Relaxed structures from a DFT study of Mn on Fe's site at the 1/2⟨111⟩ screw dislocation in Fe (Im-3m)

They can include metastable forms and reference structures, such as a clean host or a free molecule. Learned potentials proposed many of the starting structures, and made any amorphous part.

The defect in the dipole's cell (Fe404Mn, net moment 921.2 μB), relaxed in RPBE with the first 222 atoms held:
405
Lattice="17.6012 -18.291 1.1845 17.6012 18.291 -1.1845 0 0 7.4357" pbc="T T T"
Fe 18.175 15.226 -0.95
Fe 10.001 9.145 -0.533
Fe 13.5 7.113 -0.365
Fe 16.994 9.142 -0.29
Fe 20.509 11.158 -0.287
Fe 16.999 5.085 -0.235
Fe 16.999 13.2 -0.214
Fe 20.507 15.203 -0.15
Fe 5.326 5.087 -0.002
Fe 13.578 -1.058 0.101
Fe 8.832 3.096 0.226
Fe 8.832 7.13 0.232
Fe 4.082 -1.06 0.307
Fe 10.033 -3.1 0.448
Fe 12.335 9.144 0.402
Fe 10.02 -7.131 0.517
Fe 12.337 5.082 0.456
Fe 15.829 7.112 0.529
Fe 19.336 9.142 0.537
Fe 15.829 11.173 0.539
Fe 22.871 11.155 0.459
Fe 7.635 1 0.646
Fe 19.335 13.184 0.61
Fe 4.149 3.038 0.658
Fe 15.845 3.043 0.66
Fe 6.449 -5.12 0.797
Fe 12.371 0.982 0.752
Fe 15.905 -1.037 0.896
Fe 6.41 -1.088 1.049
Fe 7.658 5.109 0.974
Fe 19.435 -11.172 1.117
Fe 15.928 -9.142 1.119
Fe 19.435 -7.112 1.126
Fe 15.928 -5.101 1.067
Fe 12.411 -3.106 1.088
Fe 12.393 -7.132 1.207
Fe 11.17 7.123 1.181
Fe 22.929 -9.143 1.254
Fe 2.956 0.995 1.304
Fe 11.175 3.049 1.299
Fe 14.663 9.142 1.315
Fe 8.831 -5.116 1.43
Fe 8.832 -1.082 1.44
Fe 14.667 5.076 1.375
Fe 18.164 7.119 1.379
Fe 18.164 11.166 1.39
Fe 21.682 13.169 1.386
Fe 18.175 15.226 1.529
Fe 14.706 0.994 1.598
Fe 6.487 3.052 1.626
Fe 5.251 -3.109 1.784
Fe 14.756 -3.084 1.84
Fe 11.251 -1.086 1.834
Fe 18.265 -13.2 1.869
Fe 18.27 -9.142 1.946
Fe 18.265 -5.085 1.89
Fe 10.001 9.145 1.945
Fe 21.764 -11.173 2.012
Fe 14.754 -7.127 1.953
Fe 1.757 -1.038 1.991
Fe 10.005 5.107 1.962
Fe 11.213 -5.118 2.063
Fe 13.5 7.113 2.113
Fe 25.263 -9.144 2.189
Fe 5.29 0.982 2.15
Fe 16.999 5.085 2.244
Fe 16.994 9.142 2.188
Fe 20.509 11.158 2.192
Fe 7.643 -7.132 2.333
Fe 10.025 0.998 2.265
Fe 13.513 3.035 2.261
Fe 16.999 13.2 2.265
Fe 20.507 15.203 2.328
Fe 7.629 -3.101 2.423
Fe 5.326 5.086 2.477
Fe 17.088 -3.061 2.639
Fe 13.578 -1.058 2.58
Fe 20.597 -13.209 2.74
Fe 17.101 -11.165 2.743
Fe 8.832 3.096 2.705
Fe 8.832 7.13 2.711
Fe 20.601 -9.142 2.82
Fe 17.1 -7.119 2.755
Fe 13.581 -5.117 2.77
Fe 4.082 -1.06 2.785
Fe 24.094 -11.165 2.946
Fe 10.033 -3.1 2.927
Fe 12.337 5.082 2.934
Fe 12.335 9.143 2.881
Fe 22.871 11.155 2.938
Fe 10.02 -7.131 2.995
Fe 15.829 7.112 3.008
Fe 19.336 9.142 3.016
Fe 15.829 11.173 3.018
Fe 7.635 1 3.124
Fe 4.149 3.038 3.136
Fe 15.845 3.043 3.138
Fe 19.335 13.184 3.089
Fe 12.371 0.982 3.231
Fe 6.449 -5.12 3.276
Fe 19.419 -15.244 3.441
Fe 15.905 -1.037 3.375
Fe 15.928 -5.101 3.546
Fe 6.41 -1.088 3.527
Fe 7.658 5.109 3.453
Fe 19.435 -11.172 3.595
Fe 15.928 -9.142 3.596
Fe 19.435 -7.112 3.605
Fe 12.411 -3.106 3.567
Fe 22.929 -9.143 3.732
Fe 12.393 -7.132 3.685
Fe 11.17 7.123 3.659
Fe 2.956 0.995 3.783
Fe 11.175 3.049 3.777
Fe 14.663 9.142 3.793
Fe 8.831 -5.116 3.909
Fe 8.831 -1.082 3.919
Fe 14.667 5.076 3.853
Fe 18.164 7.119 3.858
Fe 18.164 11.166 3.868
Fe 21.682 13.169 3.865
Fe 18.175 15.226 4.007
Fe 14.706 0.994 4.076
Fe 6.487 3.052 4.104
Fe 18.265 -13.2 4.348
Fe 5.251 -3.109 4.263
Fe 14.755 -3.084 4.319
Fe 11.251 -1.086 4.313
Fe 18.27 -9.142 4.425
Fe 14.754 -7.127 4.431
Fe 18.265 -5.085 4.37
Fe 10.005 5.107 4.44
Fe 10.001 9.145 4.424
Fe 21.764 -11.173 4.492
Fe 11.213 -5.118 4.542
Fe 1.757 -1.038 4.47
Fe 5.29 0.982 4.629
Fe 13.5 7.113 4.592
Fe 25.263 -9.144 4.668
Fe 10.025 0.998 4.744
Fe 13.513 3.035 4.74
Fe 16.999 5.085 4.722
Fe 16.994 9.142 4.667
Fe 20.509 11.158 4.67
Fe 16.999 13.2 4.744
Fe 7.643 -7.132 4.812
Fe 20.507 15.203 4.807
Fe 7.629 -3.101 4.901
Fe 5.326 5.087 4.956
Fe 17.088 -3.061 5.119
Fe 13.578 -1.058 5.058
Fe 20.597 -13.209 5.218
Fe 17.1 -11.165 5.223
Fe 17.1 -7.119 5.234
Fe 13.581 -5.117 5.249
Fe 8.832 3.096 5.183
Fe 8.832 7.13 5.19
Fe 20.601 -9.142 5.298
Fe 4.082 -1.06 5.263
Fe 24.094 -11.165 5.425
Fe 10.033 -3.1 5.405
Fe 12.337 5.082 5.413
Fe 12.335 9.144 5.36
Fe 22.871 11.155 5.416
Fe 10.02 -7.131 5.474
Fe 15.829 7.112 5.486
Fe 19.336 9.142 5.494
Fe 15.829 11.173 5.496
Fe 7.635 1 5.603
Fe 4.149 3.038 5.614
Fe 15.845 3.043 5.617
Fe 19.335 13.184 5.568
Fe 12.371 0.982 5.71
Fe 6.449 -5.12 5.755
Fe 19.419 -15.244 5.918
Fe 15.905 -1.037 5.853
Fe 7.658 5.109 5.932
Fe 15.928 -5.101 6.024
Fe 12.411 -3.106 6.045
Fe 6.41 -1.088 6.005
Fe 19.435 -11.172 6.074
Fe 15.928 -9.142 6.075
Fe 19.435 -7.112 6.084
Fe 11.17 7.123 6.138
Fe 22.929 -9.143 6.211
Fe 12.393 -7.132 6.164
Fe 2.956 0.995 6.262
Fe 11.175 3.049 6.256
Fe 14.667 5.076 6.332
Fe 18.164 7.119 6.337
Fe 14.663 9.142 6.272
Fe 18.164 11.166 6.347
Fe 21.682 13.169 6.343
Fe 8.831 -5.116 6.387
Fe 8.831 -1.082 6.398
Fe 14.706 0.994 6.555
Fe 6.487 3.052 6.583
Fe 5.251 -3.109 6.742
Fe 18.265 -13.2 6.825
Fe 18.265 -5.085 6.848
Fe 14.755 -3.084 6.796
Fe 11.251 -1.086 6.792
Fe 18.27 -9.142 6.903
Fe 14.754 -7.127 6.91
Fe 1.757 -1.038 6.949
Fe 10.005 5.107 6.919
Fe 21.764 -11.173 6.969
Fe 11.213 -5.118 7.021
Fe 25.263 -9.144 7.146
Fe 5.29 0.982 7.108
Fe 10.025 0.998 7.223
Fe 13.513 3.035 7.219
Fe 7.643 -7.132 7.291
Fe 7.629 -3.101 7.38
Fe 17.088 -3.061 7.596
Fe 20.597 -13.209 7.696
Fe 17.1 -11.165 7.701
Fe 17.1 -7.119 7.711
Fe 13.581 -5.117 7.726
Fe 20.601 -9.142 7.776
Fe 24.094 -11.165 7.903
Fe 19.419 -15.244 8.397
Fe 24.059 9.143 -0.445
Fe 13.5 11.174 -0.356
Fe 20.511 7.127 -0.297
Fe 20.511 3.083 -0.183
Fe 17.035 1.014 -0.052
Fe 30.009 3.105 -0.128
Fe 17.034 17.276 -0.006
Mn 26.433 1.087 0.218
Fe 26.433 5.114 0.225
Fe 24.091 -3.043 0.355
Fe 32.307 -0.994 0.35
Fe 22.873 7.129 0.448
Fe 24.095 -7.121 0.475
Fe 28.842 1.086 0.603
Fe 22.859 3.102 0.567
Fe 19.337 5.101 0.589
Fe 27.606 -5.105 0.682
Fe 15.845 15.245 0.694
Fe 19.362 1.037 0.76
Fe 22.894 -0.98 0.904
Fe 28.814 5.118 0.86
Fe 15.928 -13.185 1.045
Fe 19.42 -3.043 0.996
Fe 31.114 -3.037 0.998
Fe 27.626 -0.992 1.009
Fe 25.245 7.129 1.138
Fe 12.392 -11.158 1.197
Fe 22.929 -5.079 1.199
Fe 25.237 3.095 1.206
Fe 11.17 11.166 1.189
Fe 31.175 1.06 1.346
Fe 21.692 9.142 1.312
Fe 8.832 -9.146 1.42
Fe 26.433 -7.128 1.424
Fe 26.434 -3.09 1.43
Fe 21.686 5.114 1.364
Fe 14.667 13.21 1.396
Fe 18.177 3.062 1.495
Fe 21.688 1.059 1.557
Fe 18.229 -17.275 1.66
Fe 29.938 -5.084 1.658
Fe 18.23 -1.014 1.709
Fe 27.633 3.099 1.712
Fe 14.755 -15.204 1.805
Fe 27.621 7.131 1.801
Fe 14.754 -11.159 1.942
Fe 21.753 -3.033 1.873
Fe 25.241 -0.992 1.863
Fe 21.765 -7.111 2.021
Fe 29.971 -0.982 1.982
Fe 24.059 9.144 2.033
Fe 11.206 -9.145 2.101
Fe 33.506 1.039 2.142
Fe 24.056 5.11 2.067
Fe 13.5 11.174 2.122
Fe 25.26 -5.104 2.172
Fe 20.511 7.127 2.181
Fe 24.017 1.088 2.299
Fe 20.51 3.083 2.295
Fe 30.01 3.108 2.349
Fe 17.036 1.014 2.426
Fe 28.777 -3.05 2.509
Fe 20.56 -0.993 2.538
Fe 17.034 17.276 2.473
Fe 17.088 -15.225 2.605
Fe 13.581 -13.171 2.748
Fe 26.43 1.084 2.695
Fe 26.435 5.115 2.704
Fe 13.573 -9.144 2.822
Fe 20.598 -5.075 2.759
Fe 24.091 -3.045 2.834
Fe 32.305 -0.994 2.828
Fe 22.873 7.13 2.927
Fe 24.095 -7.122 2.953
Fe 22.855 3.104 3.047
Fe 28.85 1.088 3.082
Fe 19.337 5.101 3.067
Fe 27.606 -5.107 3.161
Fe 19.361 1.037 3.239
Fe 15.844 15.245 3.172
Fe 28.814 5.118 3.338
Fe 22.895 -0.98 3.383
Fe 15.929 -13.185 3.523
Fe 19.42 -3.042 3.475
Fe 31.114 -3.037 3.477
Fe 27.627 -0.998 3.487
Fe 25.245 7.128 3.616
Fe 12.393 -11.157 3.675
Fe 22.928 -5.08 3.678
Fe 25.232 3.1 3.685
Fe 11.17 11.166 3.668
Fe 31.179 1.061 3.826
Fe 21.685 5.116 3.842
Fe 21.691 9.143 3.791
Fe 8.832 -9.146 3.899
Fe 26.433 -7.129 3.902
Fe 26.432 -3.095 3.908
Fe 14.667 13.211 3.874
Fe 21.689 1.059 4.034
Fe 18.177 3.062 3.974
Fe 18.23 -17.275 4.139
Fe 29.938 -5.085 4.137
Fe 18.231 -1.014 4.188
Fe 27.634 3.1 4.192
Fe 14.755 -15.203 4.283
Fe 25.241 -0.996 4.345
Fe 27.621 7.13 4.28
Fe 14.754 -11.158 4.421
Fe 21.753 -3.034 4.351
Fe 21.765 -7.111 4.499
Fe 29.972 -0.98 4.462
Fe 24.052 5.116 4.548
Fe 24.059 9.143 4.511
Fe 11.206 -9.145 4.579
Fe 33.506 1.039 4.62
Fe 13.5 11.174 4.601
Fe 25.259 -5.105 4.651
Fe 20.511 7.127 4.66
Fe 24.018 1.085 4.783
Fe 20.511 3.084 4.774
Fe 30.013 3.108 4.827
Fe 17.035 1.014 4.904
Fe 28.776 -3.049 4.988
Fe 20.562 -0.993 5.017
Fe 17.034 17.276 4.952
Fe 17.088 -15.226 5.083
Fe 13.581 -13.171 5.227
Fe 20.598 -5.075 5.237
Fe 26.434 1.084 5.176
Fe 26.432 5.115 5.182
Fe 13.573 -9.143 5.3
Fe 24.09 -3.047 5.313
Fe 32.307 -0.994 5.307
Fe 24.094 -7.122 5.432
Fe 22.872 7.13 5.406
Fe 22.857 3.105 5.525
Fe 19.337 5.101 5.546
Fe 27.606 -5.106 5.639
Fe 28.851 1.09 5.566
Fe 19.36 1.037 5.718
Fe 15.845 15.245 5.651
Fe 28.811 5.113 5.819
Fe 22.896 -0.982 5.862
Fe 15.928 -13.185 6.002
Fe 19.42 -3.042 5.953
Fe 31.114 -3.036 5.955
Fe 27.628 -0.995 5.97
Fe 25.245 7.129 6.095
Fe 11.17 11.167 6.146
Fe 12.392 -11.157 6.154
Fe 22.929 -5.08 6.157
Fe 25.234 3.098 6.166
Fe 31.18 1.061 6.304
Fe 21.685 5.116 6.321
Fe 21.691 9.142 6.269
Fe 8.832 -9.146 6.377
Fe 26.433 -7.128 6.381
Fe 26.431 -3.09 6.387
Fe 14.667 13.211 6.353
Fe 21.694 1.058 6.514
Fe 18.177 3.062 6.452
Fe 18.229 -17.275 6.617
Fe 29.938 -5.084 6.615
Fe 18.23 -1.014 6.666
Fe 27.629 3.095 6.672
Fe 14.756 -15.204 6.762
Fe 21.752 -3.034 6.83
Fe 25.242 -0.989 6.823
Fe 27.621 7.13 6.758
Fe 14.754 -11.158 6.899
Fe 29.974 -0.98 6.94
Fe 21.765 -7.111 6.978
Fe 24.053 5.115 7.026
Fe 11.206 -9.145 7.058
Fe 25.26 -5.104 7.129
Fe 33.505 1.039 7.099
Fe 24.027 1.083 7.262
Fe 28.776 -3.047 7.467
Fe 20.56 -0.994 7.495
Fe 17.089 -15.226 7.562
Fe 13.58 -13.172 7.705
Fe 20.598 -5.075 7.716
Fe 13.573 -9.144 7.779

The defect in the dipole's cell (Fe404Mn, net moment 921.2 μB), relaxed in RPBE with the first 222 atoms held:
405
Lattice="17.6012 -18.291 1.1845 17.6012 18.291 -1.1845 0 0 7.4357" pbc="T T T"
Fe 18.175 15.226 -0.95
Fe 13.5 7.113 -0.365
Fe 24.058 9.144 -0.445
Fe 16.994 9.142 -0.29
Fe 20.509 11.158 -0.287
Fe 16.999 5.085 -0.235
Fe 16.999 13.2 -0.214
Fe 20.507 15.203 -0.15
Fe 5.326 5.087 -0.002
Fe 13.578 -1.058 0.101
Fe 8.832 3.096 0.226
Fe 8.832 7.13 0.232
Fe 4.082 -1.06 0.307
Fe 10.033 -3.1 0.448
Fe 10.02 -7.131 0.517
Fe 12.337 5.082 0.456
Fe 15.829 7.112 0.529
Fe 19.336 9.142 0.537
Fe 15.829 11.173 0.539
Fe 22.871 11.155 0.459
Fe 7.635 1 0.646
Fe 19.335 13.184 0.61
Fe 4.149 3.038 0.658
Fe 15.845 3.043 0.66
Fe 6.449 -5.12 0.797
Fe 12.371 0.982 0.752
Fe 15.929 -13.184 1.045
Fe 6.41 -1.088 1.049
Fe 7.658 5.109 0.974
Fe 19.435 -11.172 1.117
Fe 15.928 -9.142 1.119
Fe 15.928 -5.101 1.067
Fe 12.411 -3.106 1.088
Fe 12.393 -7.132 1.207
Fe 11.17 7.123 1.181
Fe 2.956 0.995 1.304
Fe 11.175 3.049 1.299
Fe 14.663 9.142 1.315
Fe 21.691 9.143 1.312
Fe 8.831 -9.145 1.42
Fe 8.831 -5.116 1.43
Fe 8.832 -1.082 1.44
Fe 14.667 5.076 1.375
Fe 18.164 7.119 1.379
Fe 18.164 11.166 1.39
Fe 21.682 13.169 1.386
Fe 18.175 15.226 1.529
Fe 14.706 0.994 1.598
Fe 6.487 3.052 1.626
Fe 18.23 -17.275 1.661
Fe 5.251 -3.109 1.784
Fe 14.756 -3.084 1.84
Fe 11.251 -1.086 1.834
Fe 18.265 -13.2 1.869
Fe 14.755 -11.157 1.942
Fe 18.27 -9.142 1.946
Fe 21.764 -11.173 2.012
Fe 14.754 -7.127 1.953
Fe 1.757 -1.038 1.991
Fe 10.005 5.107 1.962
Fe 24.058 9.144 2.033
Fe 11.206 -9.144 2.1
Fe 11.213 -5.118 2.063
Fe 13.5 7.113 2.113
Fe 5.29 0.982 2.15
Fe 16.999 5.085 2.244
Fe 16.994 9.142 2.188
Fe 20.509 11.158 2.192
Fe 7.643 -7.132 2.333
Fe 10.025 0.998 2.265
Fe 13.513 3.035 2.261
Fe 16.999 13.2 2.265
Fe 20.507 15.203 2.328
Fe 7.629 -3.101 2.423
Fe 5.326 5.086 2.477
Fe 17.089 -15.225 2.606
Fe 13.578 -1.058 2.58
Fe 20.597 -13.209 2.74
Fe 17.101 -11.165 2.743
Fe 8.832 3.096 2.705
Fe 8.832 7.13 2.711
Fe 13.573 -9.143 2.822
Fe 17.1 -7.119 2.755
Fe 13.581 -5.117 2.77
Fe 4.082 -1.06 2.785
Fe 24.094 -11.165 2.946
Fe 10.033 -3.1 2.927
Fe 12.337 5.082 2.934
Fe 22.871 11.155 2.938
Fe 10.02 -7.131 2.995
Fe 15.829 7.112 3.008
Fe 19.336 9.142 3.016
Fe 15.829 11.173 3.018
Fe 7.635 1 3.124
Fe 4.149 3.038 3.136
Fe 15.845 3.043 3.138
Fe 19.335 13.184 3.089
Fe 12.371 0.982 3.231
Fe 6.449 -5.12 3.276
Fe 19.419 -15.244 3.441
Fe 15.929 -13.184 3.524
Fe 15.928 -5.101 3.546
Fe 6.41 -1.088 3.527
Fe 7.658 5.109 3.453
Fe 19.435 -11.172 3.595
Fe 15.928 -9.142 3.596
Fe 12.411 -3.106 3.567
Fe 12.393 -7.132 3.685
Fe 11.17 7.123 3.659
Fe 2.956 0.995 3.783
Fe 11.175 3.049 3.777
Fe 14.663 9.142 3.793
Fe 21.691 9.143 3.791
Fe 8.831 -9.145 3.899
Fe 8.831 -5.116 3.909
Fe 8.831 -1.082 3.919
Fe 14.667 5.076 3.853
Fe 18.164 7.119 3.858
Fe 18.164 11.166 3.868
Fe 21.682 13.169 3.865
Fe 18.175 15.226 4.007
Fe 18.23 -17.275 4.14
Fe 14.706 0.994 4.076
Fe 6.487 3.052 4.104
Fe 18.265 -13.2 4.348
Fe 5.251 -3.109 4.263
Fe 14.755 -3.084 4.319
Fe 11.251 -1.086 4.313
Fe 14.755 -11.157 4.421
Fe 18.27 -9.142 4.425
Fe 14.754 -7.127 4.431
Fe 10.005 5.107 4.44
Fe 21.764 -11.173 4.492
Fe 11.213 -5.118 4.542
Fe 1.757 -1.038 4.47
Fe 24.058 9.144 4.512
Fe 11.206 -9.144 4.579
Fe 5.29 0.982 4.629
Fe 13.5 7.113 4.592
Fe 10.025 0.998 4.744
Fe 13.513 3.035 4.74
Fe 16.999 5.085 4.722
Fe 16.994 9.142 4.667
Fe 20.509 11.158 4.67
Fe 16.999 13.2 4.744
Fe 7.643 -7.132 4.812
Fe 20.507 15.203 4.807
Fe 7.629 -3.101 4.901
Fe 5.326 5.087 4.956
Fe 17.089 -15.225 5.084
Fe 13.578 -1.058 5.058
Fe 20.597 -13.209 5.218
Fe 17.1 -11.165 5.223
Fe 17.1 -7.119 5.234
Fe 13.581 -5.117 5.249
Fe 8.832 3.096 5.183
Fe 8.832 7.13 5.19
Fe 13.573 -9.143 5.3
Fe 4.082 -1.06 5.263
Fe 24.094 -11.165 5.425
Fe 10.033 -3.1 5.405
Fe 12.337 5.082 5.413
Fe 22.871 11.155 5.416
Fe 10.02 -7.131 5.474
Fe 15.829 7.112 5.486
Fe 19.336 9.142 5.494
Fe 15.829 11.173 5.496
Fe 7.635 1 5.603
Fe 4.149 3.038 5.614
Fe 15.845 3.043 5.617
Fe 19.335 13.184 5.568
Fe 12.371 0.982 5.71
Fe 6.449 -5.12 5.755
Fe 19.419 -15.244 5.918
Fe 7.658 5.109 5.932
Fe 15.929 -13.184 6.002
Fe 15.928 -5.101 6.024
Fe 12.411 -3.106 6.045
Fe 6.41 -1.088 6.005
Fe 19.435 -11.172 6.074
Fe 15.928 -9.142 6.075
Fe 11.17 7.123 6.138
Fe 12.393 -7.132 6.164
Fe 2.956 0.995 6.262
Fe 11.175 3.049 6.256
Fe 14.667 5.076 6.332
Fe 18.164 7.119 6.337
Fe 14.663 9.142 6.272
Fe 21.691 9.143 6.27
Fe 18.164 11.166 6.347
Fe 21.682 13.169 6.343
Fe 8.831 -9.145 6.377
Fe 8.831 -5.116 6.387
Fe 8.831 -1.082 6.398
Fe 18.23 -17.275 6.618
Fe 14.706 0.994 6.555
Fe 6.487 3.052 6.583
Fe 5.251 -3.109 6.742
Fe 18.265 -13.2 6.825
Fe 14.755 -3.084 6.796
Fe 11.251 -1.086 6.792
Fe 14.755 -11.157 6.899
Fe 18.27 -9.142 6.903
Fe 14.754 -7.127 6.91
Fe 1.757 -1.038 6.949
Fe 10.005 5.107 6.919
Fe 21.764 -11.173 6.969
Fe 11.213 -5.118 7.021
Fe 11.206 -9.144 7.057
Fe 5.29 0.982 7.108
Fe 10.025 0.998 7.223
Fe 13.513 3.035 7.219
Fe 7.643 -7.132 7.291
Fe 7.629 -3.101 7.38
Fe 17.089 -15.225 7.562
Fe 20.597 -13.209 7.696
Fe 17.1 -11.165 7.701
Fe 17.1 -7.119 7.711
Fe 13.581 -5.117 7.726
Fe 13.573 -9.143 7.778
Fe 24.094 -11.165 7.903
Fe 19.419 -15.244 8.397
Fe 10.001 9.146 -0.533
Fe 13.5 11.174 -0.356
Fe 20.511 7.127 -0.297
Fe 20.511 3.083 -0.184
Fe 17.036 1.014 -0.052
Fe 30.011 3.108 -0.128
Fe 17.034 17.276 -0.006
Fe 26.426 1.076 0.22
Fe 26.433 5.115 0.226
Fe 24.092 -3.041 0.355
Fe 32.306 -0.995 0.35
Fe 22.872 7.131 0.449
Fe 12.335 9.144 0.403
Fe 24.096 -7.119 0.474
Fe 28.849 1.088 0.608
Fe 22.858 3.1 0.564
Fe 19.336 5.101 0.589
Fe 27.606 -5.106 0.683
Fe 15.845 15.245 0.693
Fe 19.362 1.036 0.76
Fe 15.906 -1.037 0.896
Fe 22.896 -0.983 0.902
Fe 28.814 5.119 0.859
Fe 19.421 -3.042 0.996
Fe 31.113 -3.038 0.997
Fe 27.624 -1.002 1.002
Fe 19.436 -7.111 1.126
Fe 25.244 7.13 1.138
Fe 12.393 -11.156 1.196
Fe 22.933 -5.074 1.197
Fe 25.233 3.098 1.206
Fe 11.17 11.166 1.189
Fe 22.93 -9.142 1.253
Fe 31.18 1.061 1.348
Fe 26.433 -7.128 1.424
Fe 26.43 -3.094 1.429
Fe 21.684 5.117 1.364
Fe 14.667 13.21 1.395
Fe 18.177 3.061 1.495
Fe 21.689 1.056 1.554
Fe 29.938 -5.086 1.658
Fe 18.232 -1.014 1.709
Fe 27.634 3.099 1.713
Fe 14.756 -15.203 1.805
Fe 27.621 7.132 1.801
Fe 18.266 -5.085 1.89
Fe 21.753 -3.033 1.873
Fe 25.239 -1 1.866
Fe 10.001 9.146 1.946
Fe 21.766 -7.11 2.02
Fe 29.971 -0.982 1.982
Fe 33.507 1.039 2.142
Fe 24.052 5.115 2.069
Fe 13.5 11.174 2.122
Fe 25.264 -9.144 2.189
Fe 25.261 -5.105 2.174
Fe 20.51 7.128 2.181
Fe 24.017 1.083 2.296
Fe 20.511 3.082 2.294
Fe 30.012 3.109 2.35
Fe 17.036 1.014 2.426
Fe 28.775 -3.051 2.509
Fe 20.562 -0.994 2.538
Fe 17.034 17.276 2.473
Fe 17.09 -3.061 2.64
Fe 13.582 -13.169 2.748
Fe 26.432 1.081 2.697
Fe 26.433 5.115 2.704
Fe 20.602 -9.142 2.819
Fe 20.6 -5.074 2.758
Fe 24.09 -3.047 2.835
Fe 32.307 -0.994 2.829
Fe 22.872 7.131 2.927
Fe 12.335 9.143 2.881
Fe 24.095 -7.12 2.953
Fe 22.855 3.104 3.044
Fe 28.854 1.088 3.086
Fe 19.337 5.101 3.067
Fe 27.605 -5.106 3.161
Fe 19.362 1.036 3.239
Fe 15.845 15.245 3.172
Fe 28.815 5.12 3.338
Fe 15.905 -1.037 3.375
Fe 22.895 -0.982 3.383
Fe 19.422 -3.042 3.475
Fe 31.114 -3.037 3.476
Fe 27.627 -1 3.485
Fe 19.436 -7.111 3.604
Fe 25.244 7.13 3.617
Fe 12.393 -11.156 3.675
Fe 22.93 -9.142 3.731
Fe 22.93 -5.079 3.678
Fe 25.231 3.098 3.686
Fe 11.17 11.166 3.667
Fe 31.181 1.06 3.827
Fe 21.684 5.116 3.842
Fe 26.432 -7.127 3.903
Fe 26.432 -3.092 3.912
Fe 14.667 13.21 3.874
Fe 21.688 1.059 4.032
Fe 18.177 3.061 3.974
Fe 29.937 -5.084 4.137
Fe 18.232 -1.014 4.188
Fe 27.633 3.098 4.192
Fe 14.757 -15.203 4.284
Fe 25.238 -0.997 4.348
Fe 27.621 7.132 4.28
Fe 18.266 -5.085 4.369
Fe 21.754 -3.035 4.352
Fe 10.001 9.145 4.424
Fe 21.766 -7.111 4.499
Fe 29.973 -0.982 4.46
Fe 24.051 5.117 4.548
Fe 33.507 1.039 4.621
Fe 13.5 11.174 4.601
Fe 25.264 -9.144 4.668
Fe 25.259 -5.103 4.652
Fe 20.511 7.127 4.66
Fe 24.014 1.082 4.779
Fe 20.51 3.083 4.773
Fe 30.012 3.108 4.829
Fe 17.036 1.014 4.905
Fe 28.777 -3.05 4.988
Fe 20.568 -0.994 5.018
Fe 17.034 17.276 4.952
Fe 17.089 -3.061 5.118
Fe 13.582 -13.17 5.226
Fe 20.599 -5.075 5.237
Fe 26.429 1.079 5.179
Fe 26.432 5.115 5.183
Fe 20.602 -9.141 5.298
Fe 24.091 -3.045 5.315
Fe 32.306 -0.995 5.308
Fe 24.095 -7.12 5.432
Fe 22.872 7.131 5.406
Fe 12.335 9.144 5.36
Fe 22.855 3.104 5.522
Fe 19.337 5.101 5.546
Fe 27.604 -5.102 5.641
Fe 28.851 1.084 5.565
Fe 19.363 1.036 5.718
Fe 15.845 15.245 5.651
Fe 28.814 5.118 5.816
Fe 15.906 -1.037 5.853
Fe 22.901 -0.984 5.862
Fe 19.422 -3.043 5.954
Fe 31.114 -3.037 5.954
Fe 27.621 -1.003 5.962
Fe 19.436 -7.111 6.083
Fe 25.244 7.13 6.096
Fe 11.169 11.167 6.146
Fe 12.393 -11.156 6.153
Fe 22.93 -9.142 6.21
Fe 22.93 -5.079 6.156
Fe 25.23 3.099 6.164
Fe 31.18 1.06 6.306
Fe 21.684 5.115 6.321
Fe 26.433 -7.127 6.381
Fe 26.429 -3.084 6.391
Fe 14.667 13.21 6.352
Fe 21.692 1.057 6.512
Fe 18.177 3.061 6.452
Fe 29.938 -5.085 6.615
Fe 18.233 -1.014 6.666
Fe 27.631 3.097 6.671
Fe 14.757 -15.203 6.763
Fe 18.266 -5.085 6.848
Fe 21.754 -3.034 6.83
Mn 25.235 -1.001 6.825
Fe 27.621 7.132 6.758
Fe 29.969 -0.983 6.939
Fe 21.766 -7.109 6.977
Fe 24.051 5.117 7.027
Fe 25.264 -9.143 7.146
Fe 25.261 -5.1 7.129
Fe 33.506 1.039 7.099
Fe 24.022 1.076 7.252
Fe 28.776 -3.053 7.465
Fe 20.562 -0.994 7.495
Fe 17.089 -3.061 7.597
Fe 13.582 -13.17 7.705
Fe 20.599 -5.075 7.716
Fe 20.602 -9.141 7.776
